Relaxed point defects in YMgNaGe2Se6 (P312)

Each is one defect in a periodic cell, named by the atoms that it adds and removes. Nearby atoms may have rearranged, and its site needn't be the most stable one. Unless it was free, the lattice is the bulk crystal's, which may come from another functional.

Ge in place of one Se atom (Ge11Mg5Na5Se29Y5, charge -3, atomic moments summing to 0.5 μB), relaxed in r2SCAN+rVV10:
55
Lattice="-3.3656 -5.8294 7.4853 -10.0968 5.8294 0 -10.0968 -5.8294 -7.4853" pbc="T T T"
Ge -17.897 -0.102 -5.682
Se -11.489 -3.851 -5.416
Se -18.131 -3.006 -5.431
Se -14.588 -1.975 -5.384
Ge -10.155 -5.811 -5.078
Ge -13.364 -0.041 -4.847
Mg -20.217 -3.688 -3.757
Y -13.589 -7.716 -3.663
Mg -13.514 -3.946 -3.678
Y -10.003 -2.087 -3.718
Mg -6.556 -3.923 -3.374
Y -16.744 -1.902 -3.417
Ge -16.933 -5.769 -3.14
Ge -10.1 -5.788 -2.628
Ge -13.313 -0.002 -2.465
Se -19.149 -5.67 -2.211
Se -15.946 -7.749 -2.131
Se -8.984 0.005 -2.061
Se -15.663 -4.005 -1.994
Se -5.597 -1.929 -1.966
Se -12.292 -9.632 -1.896
Se -12.388 -5.786 -1.918
Se -12.296 -2.047 -1.902
Se -12.179 1.99 -1.917
Se -8.95 -3.91 -1.753
Se -19.119 -1.912 -1.841
Se -15.584 0.065 -1.733
Na -19.94 -3.965 -0.071
Na -3.516 1.97 -0.013
Na -13.455 -3.871 0.052
Na -6.713 -3.868 0.11
Na -9.988 2.044 0.058
Ge -6.878 0.177 1.819
Ge -10.195 -6.053 1.876
Se -11.132 0.128 1.947
Se -14.446 -5.828 2.032
Se -4.526 -3.859 2.01
Se -11.361 -3.79 2.041
Se -7.868 -2.156 2.006
Se -14.517 -1.984 2.042
Se -4.398 0.048 2.02
Se -11.424 3.861 2.042
Se -7.69 -5.823 2.051
Se -17.914 -3.913 2.096
Se -11.307 -8.891 2.177
Ge -13.405 0.04 2.578
Mg -6.793 -3.908 3.739
Y -10.067 -1.969 3.652
Mg -13.385 -3.9 3.788
Y -16.792 -1.892 3.792
Ge -10.149 -5.923 4.417
Ge -13.405 0.045 4.964
Se -9.008 -4.001 5.347
Se -12.299 -1.955 5.544
Se -5.594 -5.754 5.576

Se in place of one Na atom (Ge10Mg5Na4Se31Y5, charge +1), loosely relaxed in r2SCAN+rVV10:
55
Lattice="-3.3656 -5.8294 7.4853 -10.0968 5.8294 0 -10.0968 -5.8294 -7.4853" pbc="T T T"
Se -14.516 -2.043 -5.582
Se -17.941 0.095 -5.554
Se -11.31 -3.865 -5.506
Ge -10.109 -5.837 -4.98
Ge -13.414 -0.074 -4.908
Y -16.763 -1.905 -3.884
Y -10.082 -1.919 -3.799
Mg -13.465 -3.9 -3.747
Mg -6.853 -3.892 -3.703
Ge -10.243 -5.731 -2.588
Ge -16.722 -5.825 -2.478
Ge -13.482 -0.011 -2.529
Se -19.15 -1.994 -2.267
Se -12.22 -9.71 -1.99
Se -15.614 -3.812 -2.005
Se -12.335 -1.999 -1.989
Se -5.664 -2.007 -1.951
Se -15.786 0.012 -1.976
Se -9.05 0.044 -1.958
Se -12.319 1.96 -1.96
Se -15.692 -7.87 -1.935
Se -12.474 -5.787 -1.933
Se -8.993 -3.858 -1.933
Se -18.967 -5.796 -1.537
Se -18.891 -3.702 -0.408
Na -6.756 -3.9 0.012
Na -13.475 -3.789 -0.009
Na -10.104 1.947 -0.019
Na -3.367 1.857 -0.003
Se -11.185 -7.87 1.936
Se -14.533 -5.757 1.933
Se -4.559 -3.875 1.946
Se -11.292 3.875 1.877
Se -7.836 -5.804 1.971
Se -11.318 -3.905 1.97
Se -14.606 -2.019 1.99
Se -7.87 -2.018 2.024
Se -11.192 0.009 1.962
Se -4.514 0.03 1.997
Se -7.989 1.925 2.027
Se -18.088 -3.965 2.16
Ge -10.125 -5.876 2.574
Ge -13.499 -0.012 2.553
Ge -6.789 -0.015 2.625
Mg -10.291 1.998 3.574
Mg -6.74 -3.901 3.737
Y -10.184 -2.037 3.686
Y -3.391 -1.974 3.74
Mg -13.505 -3.881 3.768
Y -16.841 -1.905 3.786
Ge -10.129 -5.823 4.949
Ge -13.446 0.028 4.923
Se -5.642 -5.777 5.515
Se -8.915 -3.85 5.506
Se -12.356 -1.992 5.515

Se in place of one Na atom (Ge10Mg5Na4Se31Y5, charge +3), relaxed in r2SCAN+rVV10:
55
Lattice="-3.3656 -5.8294 7.4853 -10.0968 5.8294 0 -10.0968 -5.8294 -7.4853" pbc="T T T"
Se -11.323 -3.914 -5.615
Se -14.639 -2.053 -5.585
Se -17.917 0.106 -5.636
Ge -10.166 -5.853 -5.012
Y -10.144 -1.928 -3.938
Mg -13.468 -3.864 -3.766
Mg -6.728 -3.851 -3.741
Mg -20.206 -3.849 -3.724
Y -16.765 -2.002 -3.693
Y -13.489 -7.738 -3.619
Ge -13.503 0.071 -2.703
Ge -10.049 -5.773 -2.556
Ge -16.758 -5.79 -2.368
Se -12.36 -1.923 -2.155
Se -8.905 -3.791 -2.068
Se -5.571 -2.028 -2.074
Se -9.027 -0.036 -2.098
Se -12.285 1.97 -2.069
Se -12.327 -5.711 -1.986
Se -15.771 0.077 -2.04
Se -15.587 -3.812 -1.878
Se -19.131 -2.014 -1.911
Se -15.734 -7.839 -1.818
Se -19.117 -5.698 -1.771
Se -12.227 -9.759 -1.725
Se -20.199 -4.022 0.015
Na -6.672 -3.759 -0.011
Na -13.325 -3.717 -0.039
Na -10.143 1.795 -0.011
Na -3.51 1.786 0.013
Se -11.101 -7.889 1.822
Se -14.577 -5.747 1.792
Se -18.118 -3.907 1.764
Se -7.723 -5.755 1.869
Se -11.25 -3.874 1.934
Se -14.461 -1.95 2
Se -11.258 3.782 2.007
Se -4.502 -3.832 2.072
Se -7.856 -1.994 2.07
Se -4.521 0.029 2.142
Se -11.121 0.067 2.105
Se -7.948 1.973 2.051
Ge -16.86 -5.883 2.375
Ge -9.998 -5.819 2.423
Ge -6.823 0.008 2.705
Ge -13.406 0.059 2.664
Mg -13.461 -3.917 3.705
Y -16.764 -1.885 3.671
Mg -6.716 -3.873 3.765
Y -10.148 -2.025 3.789
Ge -10.111 -5.905 4.821
Ge -13.446 -0.09 5.063
Se -5.66 -5.808 5.534
Se -8.933 -3.953 5.461
Se -12.343 -2.082 5.618

Se in place of one Na atom (Ge10Mg5Na4Se31Y5, charge -1), loosely relaxed in r2SCAN+rVV10:
55
Lattice="-3.3656 -5.8294 7.4853 -10.0968 5.8294 0 -10.0968 -5.8294 -7.4853" pbc="T T T"
Se -18.468 -0.252 -6.74
Se -11.324 -3.807 -5.614
Se -14.494 -2.041 -5.464
Ge -10.232 -5.89 -5.307
Ge -13.483 0.06 -4.956
Se -17.229 0.163 -4.776
Mg -13.365 -3.878 -3.783
Mg -20.242 -3.824 -3.754
Y -10.083 -1.932 -3.82
Y -13.507 -7.736 -3.726
Mg -6.607 -3.466 -3.695
Y -16.718 -2.169 -3.548
Ge -9.856 -5.846 -2.901
Ge -13.461 0.03 -2.576
Ge -16.85 -5.839 -2.53
Se -12.192 -5.752 -2.213
Se -8.916 -3.825 -2.062
Se -12.277 -9.647 -2.006
Se -15.772 -7.863 -1.979
Se -19.125 -2.031 -2.026
Se -12.325 -1.963 -1.992
Se -9.024 0.063 -1.997
Se -12.268 2.003 -2.016
Se -19.121 -5.686 -1.927
Se -15.482 -4.015 -1.855
Se -5.519 -1.848 -1.931
Se -15.731 0.086 -1.944
Na -13.241 -4.023 -0.051
Na -6.768 -3.825 -0.049
Na -10.076 2.019 -0.038
Se -14.536 -1.961 1.845
Se -11.165 -7.775 1.907
Se -14.541 -5.767 1.948
Se -4.611 -3.828 1.931
Se -17.859 -3.747 1.859
Se -11.17 0.104 1.935
Se -4.483 0.064 1.943
Se -11.429 3.749 1.885
Se -7.817 -5.723 1.956
Se -11.257 -3.786 1.989
Se -7.868 -1.962 1.967
Se -7.916 2.004 1.965
Ge -10.108 -5.776 2.536
Ge -13.48 0.053 2.468
Ge -6.751 0.035 2.567
Mg -13.485 -3.874 3.667
Mg -6.765 -3.857 3.722
Y -16.747 -1.903 3.651
Y -10.098 -1.822 3.762
Ge -13.482 0.106 4.841
Ge -10.1 -5.741 4.912
Se -12.435 -1.961 5.396
Se -5.656 -5.743 5.478
Se -8.947 -3.776 5.507
Na -6.792 -3.869 7.469

Se in place of one Na atom (Ge10Mg5Na4Se31Y5, charge -3), loosely relaxed in r2SCAN+rVV10:
55
Lattice="-3.3656 -5.8294 7.4853 -10.0968 5.8294 0 -10.0968 -5.8294 -7.4853" pbc="T T T"
Se -11.396 -3.717 -5.408
Ge -10.012 -5.691 -5.302
Se -14.522 -2.007 -5.337
Se -17.6 0.02 -5.105
Ge -13.476 0.043 -4.791
Mg -20.1 -3.872 -3.678
Mg -6.666 -3.769 -3.651
Y -10.047 -1.921 -3.675
Mg -13.422 -3.852 -3.623
Y -16.752 -2.026 -3.479
Ge -10.049 -5.819 -2.828
Ge -16.821 -5.864 -2.478
Ge -13.419 0.039 -2.404
Se -12.371 -9.813 -2.242
Se -12.326 -5.766 -2.055
Se -8.896 -3.88 -1.992
Se -19.154 -1.983 -1.986
Se -15.653 -7.836 -1.944
Se -5.57 -1.958 -1.929
Se -8.962 0.075 -1.933
Se -12.248 2.004 -1.864
Se -19.071 -5.768 -1.831
Se -15.579 -3.948 -1.809
Se -12.305 -1.973 -1.841
Se -15.713 0.073 -1.811
Na -6.745 -3.789 0.041
Na -9.922 2.047 -0.002
Na -13.383 -4.015 0.073
Se -22.03 -5.055 0.158
Ge -13.42 0.014 1.546
Se -7.802 -5.775 1.941
Se -11.145 3.871 1.895
Se -11.181 -7.821 1.997
Se -18.065 -3.901 2.01
Se -11.23 -3.85 1.978
Se -4.659 -3.637 2.014
Se -14.678 -2.263 1.981
Se -7.819 -1.959 2.007
Se -4.429 0.181 2.017
Se -14.547 -5.838 2.066
Se -10.859 0.155 2.06
Se -7.795 2.053 2.063
Ge -10.08 -5.821 2.561
Ge -6.703 0.032 2.62
Y -3.337 -1.901 3.649
Mg -13.469 -3.886 3.72
Mg -6.693 -3.866 3.727
Y -16.773 -1.961 3.68
Y -10.085 -1.847 3.759
Ge -13.504 -0.053 4.133
Ge -10.038 -5.787 4.938
Se -12.437 -1.972 5.239
Se -5.578 -5.765 5.278
Se -8.864 -3.826 5.524
Na -6.647 -3.912 7.447

Se in place of one Na atom (Ge10Mg5Na4Se31Y5, charge +2, atomic moments summing to 0.7 μB), relaxed in r2SCAN+rVV10:
55
Lattice="-3.3656 -5.8294 7.4853 -10.0968 5.8294 0 -10.0968 -5.8294 -7.4853" pbc="T T T"
Se -11.302 -3.903 -5.485
Se -14.528 -2.087 -5.547
Se -17.938 0.047 -5.526
Ge -10.111 -5.873 -4.976
Ge -13.394 -0.105 -4.989
Y -10.053 -1.919 -3.854
Y -16.758 -1.927 -3.827
Mg -13.473 -3.879 -3.684
Mg -6.828 -3.89 -3.736
Ge -10.237 -5.717 -2.558
Ge -13.471 0.032 -2.59
Ge -16.714 -5.803 -2.382
Se -19.179 -2.023 -2.176
Se -12.209 -9.725 -1.988
Se -8.972 -3.84 -1.96
Se -5.63 -2.018 -2.012
Se -12.312 -1.949 -2.049
Se -9.029 0.03 -2.006
Se -15.764 0.052 -2.01
Se -12.292 1.98 -2.018
Se -15.694 -7.859 -1.867
Se -12.464 -5.772 -1.899
Se -15.672 -3.767 -1.877
Se -18.938 -5.924 -1.369
Se -19.298 -3.813 -0.342
Na -6.718 -3.846 -0.001
Na -13.426 -3.738 -0.028
Na -3.403 1.798 0.019
Na -10.106 1.924 -0.036
Se -11.126 -7.878 1.883
Se -14.514 -5.773 1.866
Se -7.796 -5.774 1.931
Se -11.301 -3.911 1.931
Se -11.337 3.886 1.867
Se -18.042 -3.976 2.011
Se -4.545 -3.85 1.965
Se -14.571 -2.003 1.962
Se -11.182 0.01 1.952
Se -7.854 -1.995 2.057
Se -4.552 0.075 2.112
Se -8.015 1.946 2.072
Ge -10.08 -5.864 2.521
Ge -13.483 0.007 2.546
Ge -6.835 0.012 2.713
Mg -10.345 2.03 3.518
Mg -13.486 -3.894 3.731
Mg -6.735 -3.889 3.745
Y -10.196 -2.054 3.667
Y -16.808 -1.873 3.736
Y -3.419 -1.953 3.782
Ge -10.11 -5.837 4.902
Ge -13.442 0.005 4.922
Se -5.64 -5.772 5.503
Se -8.913 -3.858 5.484
Se -12.347 -2.004 5.518

Se in place of one Na atom (Ge10Mg5Na4Se31Y5, charge -4, atomic moments summing to 0.7 μB), loosely relaxed in r2SCAN+rVV10:
55
Lattice="-3.3656 -5.8294 7.4853 -10.0968 5.8294 0 -10.0968 -5.8294 -7.4853" pbc="T T T"
Ge -10.009 -5.742 -5.542
Se -11.404 -3.676 -5.373
Se -14.521 -1.997 -5.317
Se -17.588 0.031 -5.162
Ge -13.464 0.039 -4.761
Mg -20.09 -3.872 -3.707
Y -10.044 -1.966 -3.67
Mg -13.412 -3.852 -3.606
Mg -6.69 -3.819 -3.638
Y -16.79 -1.963 -3.502
Ge -10.066 -5.856 -2.986
Ge -16.81 -5.856 -2.491
Ge -13.413 0.032 -2.372
Se -22.43 -3.97 -2.3
Se -12.335 -5.768 -2.051
Se -8.901 -3.92 -2.011
Se -19.155 -1.991 -2.001
Se -15.658 -7.837 -1.938
Se -5.58 -1.97 -1.92
Se -8.974 0.078 -1.919
Se -12.249 2.013 -1.853
Se -19.056 -5.763 -1.824
Se -15.588 -3.922 -1.837
Se -12.29 -1.968 -1.8
Se -15.696 0.069 -1.761
Na -16.731 -9.677 0.006
Se -21.853 -4.844 -0.045
Na -6.789 -3.787 0.044
Na -9.971 2.025 0.031
Na -13.403 -4.026 0.07
Ge -13.423 0.028 1.538
Se -11.175 -7.825 2.001
Se -7.809 -5.767 1.976
Se -11.233 -3.846 1.999
Se -4.707 -3.659 2.041
Se -14.68 -2.241 1.995
Se -7.826 -1.961 2.027
Se -4.413 0.188 1.993
Se -7.79 2.053 2.043
Se -11.226 3.69 1.995
Se -14.533 -5.81 2.106
Se -18.046 -3.896 2.053
Se -10.856 0.072 2.057
Ge -10.093 -5.826 2.582
Ge -6.692 0.038 2.605
Y -3.35 -1.873 3.641
Mg -13.465 -3.878 3.738
Y -16.774 -1.949 3.707
Mg -6.705 -3.865 3.757
Y -10.075 -1.857 3.797
Ge -13.5 -0.062 4.128
Ge -10.051 -5.794 4.96
Se -5.567 -5.757 5.304
Se -12.437 -1.968 5.269
Se -8.861 -3.841 5.557

Se in place of one Y atom (Ge10Mg5Na5Se31Y4, charge -1), relaxed in r2SCAN+rVV10:
55
Lattice="-3.3656 -5.8294 7.4853 -10.0968 5.8294 0 -10.0968 -5.8294 -7.4853" pbc="T T T"
Se -14.589 -1.951 -5.587
Se -11.227 -3.762 -5.499
Se -17.914 0.088 -5.458
Ge -10.074 -5.744 -4.788
Se -10.121 -2.059 -3.924
Mg -13.445 -3.836 -3.812
Y -16.816 -1.937 -3.785
Y -13.412 -7.713 -3.644
Mg -6.84 -3.899 -3.555
Ge -13.344 -0.055 -2.751
Ge -16.815 -5.829 -2.576
Ge -6.836 -0.058 -2.543
Ge -10 -5.802 -2.395
Se -12.165 -2.043 -2.205
Se -15.612 -3.862 -2.056
Se -9.155 -0.089 -2.117
Se -15.743 -7.841 -1.962
Se -19.108 -5.823 -2.002
Se -19.096 -2.113 -2.032
Se -15.591 -0.058 -2.001
Se -12.24 1.922 -2.048
Se -12.274 -9.721 -1.942
Se -12.34 -5.742 -1.914
Se -5.637 -1.989 -1.897
Se -8.689 -4.125 -1.564
Na -13.373 -3.6 -0.137
Na -20.195 -3.94 -0.006
Na -10.094 1.915 -0.049
Na -6.478 -4.098 0.091
Se -14.71 -5.424 1.511
Se -11.302 -3.904 1.944
Se -7.83 -2.033 1.945
Se -14.589 -1.942 1.94
Se -7.913 1.939 1.932
Se -7.851 -5.807 2.041
Se -4.418 0.041 1.976
Se -11.194 0.078 1.98
Se -11.188 3.919 2.027
Se -11.287 -7.916 2.058
Se -18.208 -3.815 2.08
Se -4.531 -3.795 2.076
Ge -16.807 -5.723 2.359
Ge -6.73 -0.021 2.531
Ge -10.165 -5.88 2.572
Ge -13.489 0.034 2.585
Mg -13.532 -4.026 3.582
Y -10.119 -1.968 3.699
Mg -10.105 1.942 3.725
Mg -6.767 -3.892 3.777
Y -16.855 -1.965 3.764
Ge -13.476 -0.014 4.956
Se -9.017 -3.899 5.51
Se -12.37 -2.034 5.471
Se -5.674 -5.792 5.552
Na -6.835 -3.854 7.464

Se in place of one Y atom (Ge10Mg5Na5Se31Y4, charge -3), relaxed in r2SCAN+rVV10:
55
Lattice="-3.3656 -5.8294 7.4853 -10.0968 5.8294 0 -10.0968 -5.8294 -7.4853" pbc="T T T"
Na -13.559 -3.82 -7.43
Se -10.869 -4.005 -6.406
Se -17.783 -0.01 -5.58
Se -14.62 -1.954 -5.467
Ge -10.022 -5.811 -5.185
Ge -13.346 -0.009 -4.898
Se -11.307 -2.984 -4.219
Mg -20.161 -3.845 -3.784
Y -13.375 -7.736 -3.713
Mg -6.853 -3.775 -3.742
Y -16.846 -1.855 -3.69
Mg -13.584 -3.8 -3.558
Ge -10.168 -5.471 -2.789
Ge -16.821 -5.806 -2.526
Ge -13.366 -0.075 -2.501
Ge -6.812 -0.008 -2.522
Se -19.217 -1.865 -2.212
Se -12.205 -9.709 -2.001
Se -15.69 -7.809 -1.962
Se -19.116 -5.772 -1.977
Se -15.685 0.079 -1.978
Se -12.379 -5.791 -1.941
Se -8.769 -3.885 -1.883
Se -15.715 -3.822 -1.892
Se -5.613 -1.972 -1.904
Se -9.025 0.038 -1.899
Se -12.246 1.966 -1.947
Se -12.279 -1.943 -1.688
Na -6.698 -4.004 0.038
Na -13.463 -3.819 0.017
Na -20.037 -3.687 -0.024
Na -10.037 1.896 -0.009
Se -14.543 -5.63 1.838
Se -11.184 -7.842 1.915
Se -11.194 3.778 1.925
Se -11.245 -3.892 2.002
Se -4.535 -3.83 2.023
Se -14.545 -2.007 2.029
Se -7.802 -1.991 1.996
Se -11.163 0.039 1.995
Se -4.397 0.09 2.034
Se -7.86 1.973 1.977
Se -7.772 -5.763 2.086
Se -18.037 -3.894 2.109
Ge -10.117 -5.921 2.579
Ge -13.466 0.005 2.571
Ge -6.7 0.018 2.581
Y -10.104 -1.974 3.745
Mg -13.447 -4.107 3.761
Mg -6.724 -3.893 3.781
Y -16.831 -1.975 3.799
Ge -13.439 0.005 4.945
Se -5.636 -5.77 5.527
Se -8.89 -3.863 5.487
Se -12.351 -2.008 5.518

Se in place of one Y atom (Ge10Mg5Na5Se31Y4, charge -2, atomic moments summing to 0.6 μB), relaxed in r2SCAN+rVV10:
55
Lattice="-3.3656 -5.8294 7.4853 -10.0968 5.8294 0 -10.0968 -5.8294 -7.4853" pbc="T T T"
Na -13.503 -3.837 -7.444
Se -10.777 -3.916 -6.283
Se -17.793 -0.034 -5.57
Se -14.498 -2.004 -5.4
Ge -10.026 -5.848 -5.15
Ge -13.372 0.042 -4.876
Se -11.163 -2.858 -4.09
Y -13.416 -7.771 -3.759
Mg -6.847 -3.759 -3.806
Y -16.789 -1.894 -3.71
Mg -13.505 -3.803 -3.471
Ge -10.133 -5.7 -2.734
Ge -16.816 -5.805 -2.521
Ge -13.439 0.012 -2.479
Se -8.949 -3.824 -2.055
Se -19.151 -1.938 -2.146
Se -12.221 -9.708 -2.02
Se -15.69 -7.814 -1.969
Se -19.112 -5.768 -1.975
Se -12.373 -5.832 -1.954
Se -5.639 -1.983 -1.952
Se -15.776 0.128 -1.999
Se -15.695 -3.834 -1.862
Se -9.035 0.005 -1.919
Se -12.267 2.007 -1.937
Se -12.375 -1.873 -1.65
Na -6.8 -3.897 -0.013
Na -20.104 -3.751 -0.018
Na -10.031 1.87 -0.025
Na -13.451 -3.879 0.053
Se -11.183 -7.809 1.873
Se -14.55 -5.706 1.89
Se -11.199 3.783 1.894
Se -7.769 -5.737 2.047
Se -18.036 -3.87 2.047
Se -11.246 -3.878 1.998
Se -4.544 -3.865 1.98
Se -14.55 -2.027 2.023
Se -7.788 -1.97 2.002
Se -11.16 0.028 1.984
Se -7.865 1.978 1.974
Se -4.373 0.123 2.057
Ge -10.106 -5.899 2.564
Ge -13.461 -0.014 2.556
Ge -6.685 0.037 2.586
Mg -10.074 1.951 3.684
Mg -13.441 -4.091 3.773
Mg -6.727 -3.886 3.77
Y -10.092 -1.975 3.753
Y -16.838 -1.943 3.777
Ge -10.182 -5.826 4.948
Ge -13.438 -0.009 4.931
Se -5.629 -5.759 5.533
Se -8.887 -3.869 5.493
Se -12.344 -2.013 5.523

Se in place of one Mg atom (Ge10Mg4Na5Se31Y5, charge +2), relaxed in r2SCAN+rVV10:
55
Lattice="-3.3656 -5.8294 7.4853 -10.0968 5.8294 0 -10.0968 -5.8294 -7.4853" pbc="T T T"
Se -11.275 -3.843 -5.53
Se -14.605 -1.997 -5.54
Se -17.876 0.077 -5.477
Ge -10.129 -5.804 -4.933
Ge -13.511 -0.013 -4.943
Mg -13.486 -3.9 -3.761
Y -10.208 -1.874 -3.753
Y -13.455 -7.763 -3.735
Se -6.762 -3.875 -3.746
Y -16.841 -2.049 -3.741
Ge -10.085 -5.851 -2.562
Ge -13.464 0.056 -2.569
Ge -16.829 -5.854 -2.544
Se -12.27 -9.69 -1.978
Se -15.703 -7.837 -1.952
Se -19.115 -5.808 -1.96
Se -12.352 -5.746 -1.952
Se -8.886 -3.825 -2.017
Se -12.424 -1.975 -1.964
Se -5.64 -2.043 -2.021
Se -9.047 0.026 -1.962
Se -15.809 0.089 -2.012
Se -12.303 1.992 -1.954
Se -15.636 -3.887 -1.95
Se -19.067 -1.989 -1.947
Na -20.217 -3.904 -0.061
Na -13.466 -3.873 -0.006
Na -10.101 1.943 -0.001
Na -6.714 -3.856 0.058
Se -7.807 -5.802 1.943
Se -14.593 -5.731 1.943
Se -11.289 -3.91 1.945
Se -11.222 -7.875 2.012
Se -4.523 -3.856 1.967
Se -18.077 -3.833 1.993
Se -14.54 -2.003 1.956
Se -7.834 -2.013 1.981
Se -11.16 0.031 1.955
Se -4.438 0.047 1.966
Se -7.929 1.94 1.959
Se -11.179 3.846 1.953
Ge -10.07 -5.821 2.558
Ge -13.44 0.016 2.552
Ge -6.722 -0.01 2.562
Mg -6.703 -3.859 3.747
Y -10.092 -1.951 3.738
Y -16.741 -1.876 3.73
Mg -10.106 1.911 3.74
Mg -13.46 -3.851 3.758
Ge -10.14 -5.814 4.93
Ge -13.443 0 4.93
Se -5.642 -5.764 5.523
Se -8.921 -3.904 5.533
Se -12.348 -2.008 5.522
Na -6.73 -3.891 7.481

Se in place of one Mg atom (Ge10Mg4Na5Se31Y5, charge -2), loosely relaxed in r2SCAN+rVV10:
55
Lattice="-3.3656 -5.8294 7.4853 -10.0968 5.8294 0 -10.0968 -5.8294 -7.4853" pbc="T T T"
Se -18.171 -0.347 -5.953
Se -11.314 -3.908 -5.597
Se -14.62 -2.007 -5.493
Ge -10.189 -5.923 -5.051
Ge -13.333 -0.1 -4.945
Se -15.815 1.91 -4.162
Y -9.875 -2.057 -3.902
Mg -13.485 -3.858 -3.732
Mg -20.207 -3.834 -3.75
Y -16.813 -1.494 -3.68
Y -13.553 -7.764 -3.639
Ge -10.103 -5.832 -2.66
Ge -16.866 -5.767 -2.518
Ge -13.43 -0.041 -2.517
Se -12.163 -2.042 -2.154
Se -8.75 -3.987 -2.15
Se -19.171 -5.711 -1.951
Se -12.391 -5.737 -1.998
Se -15.721 -3.778 -1.975
Se -19.124 -2.006 -2.015
Se -9.055 0.009 -2.009
Se -12.249 1.929 -1.963
Se -12.322 -9.698 -1.919
Se -15.816 -7.808 -1.897
Se -5.482 -1.624 -1.441
Se -15.42 -0.441 -1.389
Na -6.691 -3.945 -0.122
Na -13.443 -3.691 -0.033
Na -3.5 1.857 -0.002
Na -10.017 1.984 0.038
Na -20.322 -3.927 0.189
Se -11.385 -7.486 1.491
Se -17.631 -3.964 1.515
Se -14.44 -5.86 1.934
Se -7.809 -5.812 2.004
Se -11.263 -3.817 2.036
Se -7.865 -1.974 1.963
Se -11.27 0.083 1.96
Se -11.406 3.743 1.999
Se -4.657 -3.869 2.054
Se -14.657 -2.035 2.109
Se -4.488 0.067 2.073
Se -7.874 2.064 2.057
Ge -10.12 -5.855 2.539
Ge -13.553 -0.007 2.607
Ge -6.798 0.042 2.598
Y -10.125 -1.857 3.73
Mg -13.458 -3.894 3.75
Mg -6.802 -3.916 3.776
Y -17.099 -2.101 3.842
Ge -10.108 -5.846 4.965
Ge -13.532 0.01 4.978
Se -8.981 -3.79 5.44
Se -5.72 -5.847 5.547
Se -12.387 -1.993 5.502

Se in place of one Mg atom (Ge10Mg4Na5Se31Y5, charge -4), loosely relaxed in r2SCAN+rVV10:
55
Lattice="-3.3656 -5.8294 7.4853 -10.0968 5.8294 0 -10.0968 -5.8294 -7.4853" pbc="T T T"
Se -18.375 -0.38 -5.966
Se -11.4 -3.9 -5.505
Se -14.673 -1.943 -5.427
Ge -13.326 -0.063 -4.915
Ge -10.257 -5.883 -4.715
Se -15.94 1.769 -4.221
Y -9.818 -2.24 -3.811
Mg -13.555 -3.864 -3.716
Mg -20.221 -3.731 -3.725
Y -13.614 -7.777 -3.607
Y -16.917 -1.149 -3.645
Se -7.869 -4.129 -2.775
Ge -16.911 -5.718 -2.578
Ge -13.352 -0.122 -2.483
Ge -10.18 -5.576 -2.233
Se -15.798 -3.687 -2.096
Se -12.092 -2.133 -2.05
Se -15.943 -7.825 -1.959
Se -12.698 -5.789 -1.995
Se -19.221 -5.687 -1.997
Se -19.165 -1.942 -2.007
Se -12.238 1.926 -1.971
Se -12.341 -9.687 -1.863
Se -9.02 -0.069 -1.95
Se -5.336 -1.571 -1.504
Se -15.315 -0.481 -1.303
Na -6.603 -3.898 -0.205
Na -13.691 -3.861 -0.016
Na -3.528 1.872 0.011
Na -10.055 2.125 0.068
Na -20.075 -3.986 0.362
Se -17.156 -3.95 1.34
Se -11.399 -7.534 1.478
Se -7.907 -1.97 1.917
Se -11.242 0.131 1.947
Se -7.852 -5.823 1.974
Se -4.683 -3.878 2.042
Se -11.303 -3.823 2.031
Se -4.532 0.038 2.031
Se -7.898 2.135 2.017
Se -14.367 -6.013 2.112
Se -14.63 -2.014 2.1
Se -11.466 3.789 2.102
Ge -10.168 -5.879 2.515
Ge -6.845 0.086 2.532
Ge -13.525 0.013 2.605
Mg -6.844 -3.933 3.737
Y -17.115 -2.211 3.713
Y -10.145 -1.836 3.682
Mg -13.476 -3.973 3.753
Ge -10.096 -5.868 4.943
Ge -13.525 0.032 4.978
Se -9.026 -3.777 5.393
Se -5.734 -5.887 5.486
Se -12.38 -2.007 5.451

Se in place of one Mg atom (Ge10Mg4Na5Se31Y5, charge +1, atomic moments summing to 0.7 μB), relaxed in r2SCAN+rVV10:
55
Lattice="-3.3656 -5.8294 7.4853 -10.0968 5.8294 0 -10.0968 -5.8294 -7.4853" pbc="T T T"
Se -18.053 -0.243 -5.914
Se -14.579 -1.974 -5.571
Se -11.272 -3.846 -5.55
Ge -10.134 -5.869 -5.078
Ge -13.461 -0.017 -4.935
Y -16.889 -1.951 -3.886
Mg -13.481 -3.901 -3.794
Y -13.497 -7.757 -3.718
Se -6.656 -3.937 -3.733
Y -10.134 -1.917 -3.746
Ge -10.055 -5.859 -2.69
Ge -16.847 -5.812 -2.577
Ge -13.44 0.015 -2.56
Ge -6.712 0.057 -2.414
Se -8.828 -3.88 -2.073
Se -12.258 -9.668 -1.983
Se -19.135 -5.755 -2.005
Se -12.317 -5.729 -2.018
Se -15.658 -3.83 -2.046
Se -19.068 -2.004 -2.029
Se -12.387 -2.013 -1.977
Se -15.78 0.046 -2.022
Se -15.727 -7.789 -1.932
Se -9.031 0.028 -1.933
Se -12.306 1.958 -1.917
Se -5.45 -1.74 -1.599
Na -20.215 -3.895 -0.019
Na -13.502 -3.859 -0.004
Na -6.735 -3.855 0.02
Na -10.105 1.965 0.003
Se -11.215 0.031 1.927
Se -4.445 0.036 1.949
Se -7.92 1.91 1.901
Se -11.311 3.801 1.938
Se -7.796 -5.795 2.024
Se -14.542 -5.75 1.97
Se -11.286 -3.955 2.007
Se -4.585 -3.866 2.003
Se -18.029 -3.843 2.024
Se -14.598 -2.013 2.045
Se -7.849 -2.034 1.98
Se -11.152 -7.905 2.074
Ge -6.734 -0.029 2.532
Ge -13.486 0.014 2.577
Ge -10.05 -5.851 2.684
Y -10.12 -1.918 3.713
Mg -10.131 1.938 3.692
Mg -13.453 -3.861 3.79
Mg -6.739 -3.85 3.79
Y -16.836 -1.882 3.87
Ge -13.433 0.02 4.952
Se -8.938 -3.764 5.544
Se -12.344 -1.998 5.529
Se -5.61 -5.751 5.582
Na -6.748 -3.878 7.48
